Relaxed surfaces of ZnMg2O3 (Immm)

Miller indices refer to the conventional cell with roughly a = 3.0 Å, b = 9.0 Å, c = 4.2 Å. A slab's termination, or an adsorbate's site, needn't be the most stable one. Unless it was free, the lattice is the bulk crystal's, which may come from another functional.

A (001) slab (16 Mg, 24 O and 8 Zn atoms), relaxed in r2SCAN with the first 12 atoms held:
48
Lattice="2.9915 0 0 0 8.9627 0 0 0 29.1014" pbc="T T F"
Zn 0 0 13.495
O 1.496 1.528 13.495
Mg 0 2.995 13.495
O 1.496 4.481 13.495
Mg 0 5.968 13.495
O 1.496 7.434 13.495
O 0 0 15.607
Mg 1.496 1.486 15.607
O 0 2.953 15.607
Zn 1.496 4.481 15.607
O 0 6.01 15.607
Mg 1.496 7.476 15.607
O 0 0 7.119
Mg 1.496 1.495 7.198
O 0 2.977 7.15
Zn 1.496 4.481 7.166
O 0 5.986 7.15
Mg 1.496 7.468 7.198
Zn 0 0 9.246
O 1.496 1.533 9.272
Mg 0 3.005 9.278
O 1.496 4.481 9.289
Mg 0 5.958 9.278
O 1.496 7.43 9.272
O 0 0 11.375
Mg 1.496 1.483 11.383
O 0 2.95 11.386
Zn 1.496 4.481 11.389
O 0 6.013 11.386
Mg 1.496 7.48 11.383
Zn 0 0 17.712
O 1.496 1.532 17.715
Mg 0 2.998 17.719
O 1.496 4.481 17.726
Mg 0 5.964 17.719
O 1.496 7.431 17.715
O 0 0 19.813
Mg 1.496 1.476 19.823
O 0 2.948 19.829
O 0 6.014 19.829
Mg 1.496 7.486 19.823
Zn 1.496 4.481 19.855
Zn 0 0 21.935
Mg 0 2.987 21.904
Mg 0 5.976 21.904
O 1.496 1.505 21.951
O 1.496 4.481 21.983
O 1.496 7.458 21.951
